Relaxed structures from a DFT study of the aqueous oxidation of the Si-Si bond of Si(SiH3)(OH)2-SiH3 (a cluster model of silicon) by H2O2 with H3O⁺; 3 further explicit waters, its parts already together, multistep oxidation

They can include metastable forms and fragments. Learned potentials proposed many of the starting structures.

The reactants' complex (19 H, 8 O and 3 Si atoms, charge +1, singlet), relaxed in B3LYP-D4 in a continuum of water:
30
pbc="F F F"
O 1.113 0.506 0.876
Si 0.014 1.421 0.023
O -0.859 0.476 -1.039
Si -1.422 2.318 1.657
Si 1.169 2.943 -1.349
O 0.355 -1.399 -2.568
O 0.891 -2.268 -1.555
O -0.805 -2.693 0.38
O 0.294 -1.603 2.373
O -2.857 -1.116 -0.089
O 2.954 -0.774 -0.663
H 1.849 0.081 0.364
H -1.634 -0.035 -0.698
H -0.66 3.158 2.618
H -2.082 1.212 2.405
H -2.472 3.154 1.019
H 1.987 3.869 -0.523
H 2.075 2.202 -2.268
H 0.218 3.746 -2.163
H -0.102 -0.69 -2.038
H 1.703 -1.782 -1.238
H -3.33 -0.82 0.707
H -0.157 -2.522 -0.386
H -0.375 -2.278 1.238
H -0.343 -1.335 3.054
H 0.604 -0.764 1.947
H -3.542 -1.411 -0.711
H -1.637 -2.155 0.193
H 3.692 -1.226 -0.222
H 3.362 -0.215 -1.345

The products' complex (19 H, 8 O and 3 Si atoms, charge +1, singlet), relaxed in B3LYP-D4 in a continuum of water:
30
pbc="F F F"
O 0.051 0.337 1.723
Si 0.559 1.361 0.508
O -0.254 0.865 -0.825
Si 0.175 3.598 1.072
Si 3.477 0.186 0.017
O 2.138 1.13 0.204
O 0.898 -3.043 -0.452
O 0.865 -1.146 -2.35
O -0.77 -2.114 1.203
O -2.959 -1.849 -0.074
O -2.94 0.789 -0.86
H 0.368 0.468 2.631
H -1.248 0.878 -0.843
H -1.284 3.839 1.209
H 0.841 3.922 2.361
H 0.716 4.485 0.01
H 3.194 -1.194 0.479
H 3.861 0.17 -1.413
H 4.573 0.77 0.824
H -0.459 -1.189 1.442
H 1.791 -3.046 -0.072
H 0.416 -0.402 -1.885
H 0.288 -1.368 -3.097
H 0.926 -2.375 -1.192
H -1.669 -2.014 0.703
H -0.07 -2.509 0.535
H -3.743 -2.036 0.466
H -3.043 -0.904 -0.351
H -3.337 0.978 -1.726
H -3.362 1.412 -0.245

An intermediate (19 H, 8 O and 3 Si atoms, charge +1, singlet), relaxed in B3LYP-D4 in a continuum of water:
30
pbc="F F F"
O 1.46 -1.137 1.717
Si 0.679 0.879 0.607
O -0.797 0.157 0.949
Si 1.938 -0.033 -1.159
Si 1.724 1.871 2.458
O -0.734 3.124 0.549
O 0.032 2.229 -0.305
O 0.299 -3.33 0.708
O -1.174 -2.84 -1.564
O -2.391 -0.307 -1.174
O -1.535 1.733 -2.323
H 1.062 -1.976 1.351
H -1.927 -0.172 -0.305
H 1.88 0.816 -2.378
H 3.355 -0.135 -0.724
H 1.436 -1.387 -1.497
H 3.052 1.246 2.682
H 0.891 1.667 3.673
H 1.92 3.329 2.249
H -1.626 2.725 0.537
H -0.811 -0.538 1.625
H 2.41 -1.306 1.814
H -0.25 -3.14 -0.094
H -0.306 -3.752 1.337
H -1.621 -1.968 -1.515
H -0.544 -2.753 -2.296
H -2 0.871 -1.91
H -3.342 -0.335 -0.981
H -2.205 2.435 -2.424
H -0.875 2.03 -1.607
